Relaxed structures: amorphous Sb21Ge7Te72

A learned potential made each cell by melting and quenching, and DFT then relaxed it at 0 K.

A cell of the glass, with its volume free (Ge7Sb20Te70), relaxed in r2SCAN+rVV10:
97
Lattice="14.9396 0 0 0 14.9396 0 0 0 14.9396" pbc="T T T"
Te 5.061 13.424 0.026
Te 7.651 1.842 0.198
Te 9.118 13.029 0.309
Te 14.731 5.795 0.507
Te 12.531 10.369 0.592
Te 1.677 0.853 0.983
Te 3.983 7.171 1.295
Te 1.575 11.597 1.257
Te 12.88 14.462 1.356
Te 5.23 2.642 1.45
Sb 9.525 10.301 1.685
Te 8.155 6.714 2.142
Te 12.574 6.995 2.232
Te 6.622 10.578 2.355
Te 11.212 3.34 2.508
Ge 2.871 13.649 2.575
Sb 9.116 1.082 2.743
Sb 14.076 12.017 2.668
Te 14.312 3.251 2.795
Sb 1.62 6.462 2.819
Te 2.273 3.747 3.111
Te 6.547 14.557 3.326
Ge 6.095 8.012 3.441
Te 10.122 8.095 3.635
Te 10.138 12.31 3.632
Te 0.812 9.675 3.748
Te 7.681 3.356 3.945
Te 0.631 14.257 4.26
Te 13.86 5.649 4.451
Sb 6.928 12.146 4.846
Te 5.101 5.345 5.033
Te 4.003 11.857 5.01
Te 3.273 7.517 5.206
Te 11.804 10.904 5.324
Te 3.864 1.45 5.535
Te 12.402 0.946 5.593
Te 9.755 4.458 5.624
Te 9.749 0.185 5.719
Te 7.557 8.815 5.77
Sb 6.789 1.33 5.903
Te 14.311 8.361 5.91
Sb 0.427 12.456 6.418
Te 0.942 4.126 6.553
Ge 4.064 13.944 6.65
Sb 7.329 5.753 7.074
Te 11.446 6.451 7.132
Te 5.194 9.26 7.314
Ge 3.944 3.535 7.482
Sb 1.448 7.231 7.546
Sb 10.324 9.528 7.505
Te 12.86 13.767 7.461
Te 6.434 13.685 7.654
Te 6.682 3.207 8.283
Te 2.212 9.972 8.275
Te 2.071 13.786 8.303
Te 9.103 11.901 8.542
Te 5.053 6.809 8.819
Te 12.058 3.634 8.867
Sb 0.058 3.203 9.024
Te 9.557 6.754 9.175
Te 12.44 10.294 9.249
Te 9.73 0.369 9.469
Te 3.009 2.044 9.713
Te 13.998 14.861 9.716
Te 13.674 7.76 9.784
Sb 7.289 10.142 9.942
Te 5.363 12.17 10.803
Sb 11.814 1.623 10.946
Te 0.46 5.41 10.875
Ge 11.536 5.444 11.011
Te 2.176 9.38 10.985
Sb 3.795 4.37 11.078
Te 5.898 0.519 11.198
Te 9.558 3.644 11.557
Te 0.059 11.207 11.769
Te 5.22 8.22 11.862
Te 8.488 14.694 11.889
Te 7.591 6.584 12.007
Te 9.303 10.462 11.99
Te 2.184 14.26 12.126
Te 6.13 3.186 12.187
Te 12.452 13.173 12.291
Sb 13.342 8.978 12.457
Te 13.588 4.128 12.622
Ge 7.24 12.087 13.136
Sb 3.526 11.834 13.177
Te 2.505 4.13 13.63
Te 11.116 6.818 13.672
Te 0.658 8.023 13.937
Sb 8.691 8.386 13.935
Sb 3.817 0.948 13.997
Te 14.832 14.567 14.027
Te 5.75 9.796 14.184
Sb 9.392 4.401 14.305
Sb 4.98 4.956 14.673
Ge 11.666 12.708 14.702
Te 11.454 2.55 14.78

A cell of the glass, with its volume free (Ge7Sb22Te74), relaxed in r2SCAN+rVV10:
103
Lattice="15.3248 0 0 0 15.3248 0 0 0 15.3248" pbc="T T T"
Te 10.066 9.003 0.116
Te 11.994 11.109 0.2
Te 7.943 4.261 0.251
Te 6.867 11.229 0.25
Te 1.6 0.548 0.493
Te 15.278 4.292 0.554
Te 11.37 5.136 1.199
Te 4.159 6.124 1.184
Te 13.583 8.807 1.207
Sb 5.324 3.525 1.311
Te 8.752 1.438 1.425
Te 4.373 14.464 1.476
Te 7.025 13.578 1.696
Te 0.781 12.615 1.997
Ge 6.682 6.92 2.078
Sb 11.375 2.423 2.176
Te 14.988 1.16 2.345
Te 0.516 9.857 2.64
Ge 13.761 6.02 2.705
Te 6.596 9.64 2.727
Te 9.436 8.892 2.797
Sb 13.766 13.902 2.96
Te 3.618 10.295 3.488
Te 1.12 6.773 3.643
Te 10.02 12.059 3.607
Te 7.143 1.373 3.65
Te 2.841 2.482 3.771
Ge 4.098 0.122 4.492
Te 13.82 3.712 4.472
Te 10.561 14.749 4.501
Te 12.308 7.485 4.602
Te 5.017 4.004 4.804
Te 9.921 3.875 4.901
Sb 3.778 7.538 4.943
Te 12.979 11.408 5.207
Te 6.519 13.362 5.321
Te 14.484 15.149 5.373
Ge 14.923 8.236 5.509
Te 2.164 13.501 5.488
Te 7.969 5.987 5.588
Sb 1.066 4.504 5.778
Te 8.585 11.409 5.897
Sb 4.23 11.485 6.037
Te 6.383 8.466 6.3
Sb 12.305 5.208 6.377
Sb 9.165 1.7 6.675
Sb 12.254 13.938 6.668
Te 4.822 1.189 6.918
Te 2.344 9.156 6.852
Te 3.855 5.313 7.012
Te 14.898 11.118 7.155
Te 10.344 9.041 7.416
Te 15.014 6.313 7.533
Ge 5.892 14.267 7.75
Te 11.717 1.373 7.811
Te 0.483 2.473 7.89
Te 9.417 6.4 8.133
Sb 2.16 14.942 8.114
Ge 5.785 8.44 8.839
Te 8.457 3.445 8.935
Te 14.94 13.638 8.886
Te 8.128 14.472 9.048
Te 4.062 12.949 9.144
Te 3.175 8.019 9.292
Te 6.763 10.854 9.378
Te 13.301 8.759 9.499
Ge 9.292 10.175 9.536
Te 12.72 4.284 9.59
Sb 2.112 3.727 9.808
Te 10.848 12.227 9.783
Te 5.485 2.178 10.271
Te 6.879 6.601 10.356
Te 14.163 0.706 10.534
Sb 10.648 2.62 10.624
Sb 11.479 6.604 10.795
Te 2.911 1.247 10.996
Sb 0.087 8.086 11.542
Te 0.117 10.969 11.485
Sb 12.265 10.45 11.587
Sb 6.712 14.648 11.562
Te 0.138 4.578 11.71
Te 4.453 6.303 11.801
Te 9.677 8.955 11.829
Te 12.259 14.419 12.049
Te 4.024 10.52 12.209
Te 10.006 4.716 12.547
Sb 6.608 3.373 12.729
Te 8.091 12.303 12.822
Te 8.358 1.1 12.968
Te 0.304 0.869 13.146
Te 13.084 7.482 13.191
Sb 4.376 8.232 13.932
Sb 1.876 5.104 13.984
Te 4.118 14.187 14.015
Te 4.359 2.459 14.199
Sb 12.906 4.33 14.2
Te 0.315 11.786 14.175
Te 1.478 7.924 14.325
Te 10.2 13.341 14.306
Sb 13.743 14.62 14.432
Sb 3.206 11.616 14.638
Te 11.817 1.585 14.773
Te 7.544 7.064 14.849

A cell of the glass, with its volume free (Ge7Sb20Te70), relaxed in r2SCAN+rVV10:
97
Lattice="14.9289 0 0 0 14.9289 0 0 0 14.9289" pbc="T T T"
Sb 14.338 14.322 0.035
Te 9.905 4.233 0.49
Te 14.565 9.623 0.889
Te 13.728 5.659 1
Te 11.645 12.75 1.024
Te 8.863 0.919 1.14
Te 13.408 1.745 1.322
Te 4.873 3.33 1.27
Te 10.442 8.728 1.335
Te 7.115 12.041 1.584
Te 3.547 9.707 1.748
Sb 3.678 12.52 1.669
Te 6.768 7.042 2.24
Te 0.826 12.655 2.331
Te 3.1 5.71 2.407
Te 2.641 1.396 2.641
Sb 11.374 0.367 2.812
Sb 12.802 8.34 2.862
Ge 7.752 14.242 2.915
Sb 7.053 3.107 3.082
Te 11.169 4.915 3.148
Sb 9.977 11.248 3.106
Te 1.088 7.368 3.594
Sb 5.713 9.689 3.713
Sb 9.131 7.198 3.868
Ge 0.982 14.696 3.995
Te 6.158 0.802 4.414
Te 2.579 3.673 4.439
Te 12.475 10.754 4.504
Te 10.442 2.654 4.628
Te 9.42 13.585 4.856
Te 13.487 14.389 4.926
Te 4.835 12.172 5.013
Te 5.853 4.674 5.245
Te 8.468 9.792 5.26
Te 0.926 10.306 5.564
Te 0.831 5.784 5.842
Te 4.542 8.015 5.82
Te 11.808 7.138 6.167
Te 2.438 14.054 6.166
Te 8.231 5.71 6.276
Te 13.168 3.097 6.547
Te 1.846 1.822 6.814
Te 8.268 1.569 6.971
Sb 3.431 10.331 7.134
Sb 7.314 12.306 7.069
Sb 10.967 9.888 7.201
Sb 11.912 0.656 7.473
Sb 14.728 8.164 7.519
Sb 14.853 12.34 7.471
Te 6.91 8.315 7.872
Sb 4.668 2.953 8.061
Sb 11.436 5.238 8.242
Te 6.346 14.83 8.303
Te 9.884 12.416 8.437
Te 0.117 3.651 8.592
Te 3.394 5.45 8.763
Te 13.184 10.245 9.051
Te 5.911 10.705 9.119
Te 10.073 2.064 9.165
Te 2.033 8.712 9.317
Te 7.033 4.006 9.391
Te 13.737 14.659 9.399
Te 13.8 6.11 9.622
Te 9.326 8.941 9.56
Te 1.773 11.694 9.621
Te 3.716 13.968 9.946
Te 9.725 6.326 10.378
Te 3.449 1.76 10.463
Sb 5.561 6.187 10.468
Te 8.38 -0.001 10.955
Sb 11.566 12.652 11.268
Sb 6.098 2.328 11.938
Te 0.15 0.655 12.055
Sb 0.411 3.776 12.18
Te 12.513 3.529 12.275
Te 4.688 9.216 12.291
Te 10.682 0.072 12.742
Te 8.742 3.671 12.722
Te 13.844 11.62 12.655
Te 6.766 13.383 12.703
Te 4.672 4.724 12.818
Te 1.336 6.739 12.793
Te 12.079 7.756 12.84
Te 9.665 11.022 12.78
Te 8.014 7.645 13.073
Te 2.284 10.123 13.201
Te 3.306 12.676 13.733
Ge 11.896 5.334 14.056
Ge 7.188 5.337 14.202
Ge 14.331 7.564 14.215
Te 5.557 0.526 14.252
Te 1.934 0.749 14.323
Ge 11.965 10.406 14.288
Ge 9.146 13.273 14.429
Te 6.168 8.863 14.789
Te 1.136 3.394 14.901

A cell of the glass, with its volume free (Ge7Sb20Te70), relaxed in r2SCAN+rVV10:
97
Lattice="15.0083 0 0 0 15.0083 0 0 0 15.0083" pbc="T T T"
Te 12.388 6.396 0.22
Te 3.999 7.464 0.218
Te 14.037 2.539 0.345
Te 3.391 13.326 0.32
Te 9.09 13.731 0.431
Te 9.963 3.028 0.52
Sb 11.381 0.58 0.697
Te 3.503 1.055 1.088
Sb 6.101 5.78 1.062
Sb 5.142 10.153 1.127
Te 9.211 9.553 1.214
Te 1.558 10.3 1.485
Ge 0.432 7.936 2.042
Te 0.418 14.818 2.227
Te 2.034 3.882 2.303
Te 6.187 12.863 2.539
Te 7.002 8.577 2.654
Te 9.571 5.453 3.005
Te 13.193 13.455 3.108
Te 10.144 11.357 3.216
Te 13.417 3.784 3.409
Te 13.204 8.441 3.369
Te 7.878 1.519 3.533
Te 10.446 0.342 3.577
Te 1.831 6.35 3.771
Te 3.793 0.817 4.015
Sb 3.764 12.824 4.108
Sb 0.882 1.98 4.159
Te 4.158 9.699 4.214
Te 5.744 4.552 4.436
Te 14.662 10.565 4.613
Te 7.848 11.753 4.603
Ge 8.336 3.832 4.808
Te 9.846 7.438 4.92
Sb 11.423 2.672 5.106
Sb 14.18 6.024 5.527
Te 1.887 9.127 5.705
Sb 7.095 7.518 5.951
Te 0.79 13.339 5.98
Te 11.897 12.863 6.06
Te 13.155 1.041 6.612
Te 4.765 3.148 6.621
Te 4.985 12.744 6.695
Te 1.051 4.168 6.789
Te 8.643 1.124 7.13
Te 11.945 4.947 7.323
Te 3.957 7.07 7.516
Te 8.168 5.472 7.702
Ge 13.836 3.236 7.843
Te 7.259 9.627 7.832
Sb 14.07 11.938 7.841
Ge 2.658 13.171 7.845
Te 14.586 8.02 7.876
Te 10.997 8.579 8.016
Te 9.967 12.38 8.08
Sb 6.05 0.603 8.41
Sb 5.386 4.916 8.866
Te 2.698 0.465 9.12
Sb 1.524 6.164 9.247
Te 10.28 1.47 9.35
Ge 12.704 6.915 9.596
Sb 8.764 7.653 9.556
Te 1.919 11.44 9.602
Sb 4.446 8.999 9.67
Ge 11.626 10.596 9.672
Ge 11.147 14.008 9.793
Te 13.754 14.023 9.757
Te 6.874 13.407 10.127
Te 14.175 2.614 10.333
Te 3.1 3.856 10.413
Te 6.189 2.3 10.747
Te 10.416 5.61 11.109
Te 14.47 5.226 11.264
Te 5.941 7.091 11.287
Te 2.119 8.192 11.267
Te 9.447 10.305 11.297
Te 13.449 8.807 11.498
Sb 2.212 14.062 11.554
Sb 8.254 0.469 11.661
Te 10.422 13.228 12.248
Te 4.605 10.723 12.546
Te 11.682 0.806 12.642
Te 8.037 4.663 12.574
Sb 3.711 5.798 12.59
Sb 4.859 13.516 12.738
Sb 11.114 8.486 13
Te 2.56 1.591 13.147
Te 14.806 0.879 13.22
Sb 12.048 3.914 13.796
Te 0.899 10.65 13.836
Te 13.726 12.3 13.888
Te 7.036 10.5 14.017
Te 5.427 3.802 14.068
Te 7.222 0.444 14.418
Te 8.499 6.494 14.648
Te 0.105 6.658 14.799
Te 12.056 10.391 14.999

A cell of the glass, with its volume free (Ge7Sb22Te74), relaxed in r2SCAN+rVV10:
103
Lattice="15.4458 0 0 0 15.4458 0 0 0 15.4458" pbc="T T T"
Te 13.923 0.695 0.1
Te 3.802 7.566 0.087
Te 14.849 6.695 0.29
Te 6.801 13.351 0.385
Te 3.151 0.316 0.514
Te 10.87 11.465 0.708
Ge 5.697 11.119 1.29
Te 3.114 4.799 1.365
Te 7.167 5.308 1.422
Ge 1.516 7.951 1.378
Te 7.592 9.315 1.51
Te 8.107 1.367 1.572
Sb 0.3 2.24 1.562
Sb 14.47 13.795 1.637
Te 1.43 10.565 1.703
Te 12.739 8.225 1.76
Sb 11.615 2.277 2.256
Te 11.717 13.488 2.352
Te 13.795 4.014 2.712
Sb 6.016 7.431 2.902
Sb 5.536 14.598 3.344
Te 1.847 6.363 3.396
Sb 7.549 3.391 3.476
Te 10.393 7.466 3.696
Te 2.131 13.711 3.724
Te 8.32 14.982 3.666
Te 5.132 11.823 3.754
Te 10.226 4.244 3.876
Te 14.97 10.494 3.874
Te 15.248 15.286 3.967
Te 3.235 2.287 4.051
Te 11.986 0.781 4.657
Te 10.74 9.995 4.96
Te 7.859 6.826 5.083
Te 4.522 4.535 5.157
Te 13.491 6.822 5.316
Sb 1.846 10.097 5.427
Sb 12.631 3.243 5.981
Te 2.161 12.757 6.418
Te 5.28 14.989 6.424
Te 2.822 1.093 6.507
Sb 13.306 9.369 6.511
Te 15.392 2.91 6.631
Sb 0.477 6.215 6.711
Te 4.225 7.372 6.709
Te 8.136 13.221 6.689
Ge 8.798 9.024 6.756
Te 6.889 1.787 7.094
Ge 3.121 5.011 7.289
Te 5.356 10.724 7.405
Sb 9.454 0.227 7.524
Te 11.911 13.541 7.46
Te 14.49 14.545 7.675
Te 10.082 6.915 7.763
Te 0.749 8.936 7.804
Sb 6.314 8.269 8.378
Te 11.593 2.404 8.549
Sb 4.561 3.103 9.018
Te 14.872 4.941 8.982
Te 12.003 8.503 8.967
Sb 6.976 12.273 9.126
Te 8.962 3.581 9.206
Te 9.402 10.675 9.179
Sb 14.438 1.293 9.508
Te 2.552 11.648 9.522
Te 6.444 5.105 9.91
Te 1.748 0.377 10.064
Te 4.202 13.853 10.142
Te 8.909 14.954 10.22
Te 13.759 11.001 10.283
Sb 11.613 12.831 10.269
Sb 0.266 13.176 10.441
Te 14.715 7.216 10.701
Te 5.608 1.214 10.963
Te 2.609 4.051 11.017
Te 10.808 5.068 10.996
Te 5.721 9.117 11.047
Sb 8.536 8.933 11.521
Te 13.3 14.977 11.474
Sb 10.459 1.208 11.94
Te 1.714 7.11 12.082
Sb 5.108 5.82 12.416
Ge 3.815 2.319 12.55
Te 14.244 3.241 12.768
Te 1.145 9.787 12.789
Te 13.11 5.793 12.858
Ge 9.372 4.905 13.186
Te 12.017 8.86 13.163
Te 7.913 11.158 13.157
Te 2.026 0.556 13.345
Te 8.302 2.546 13.343
Te 0.954 12.94 13.331
Sb 10.543 12.264 13.394
Te 7.581 6.796 13.66
Te 13.801 12.519 14.144
Te 4.775 14.258 14.171
Te 9.974 14.931 14.151
Te 5.094 3.682 14.398
Te 0.912 4.05 14.734
Sb 14.361 9.668 14.66
Te 3.788 10.444 14.991
Te 11.08 5.235 15.151
Ge 10.712 7.995 15.426
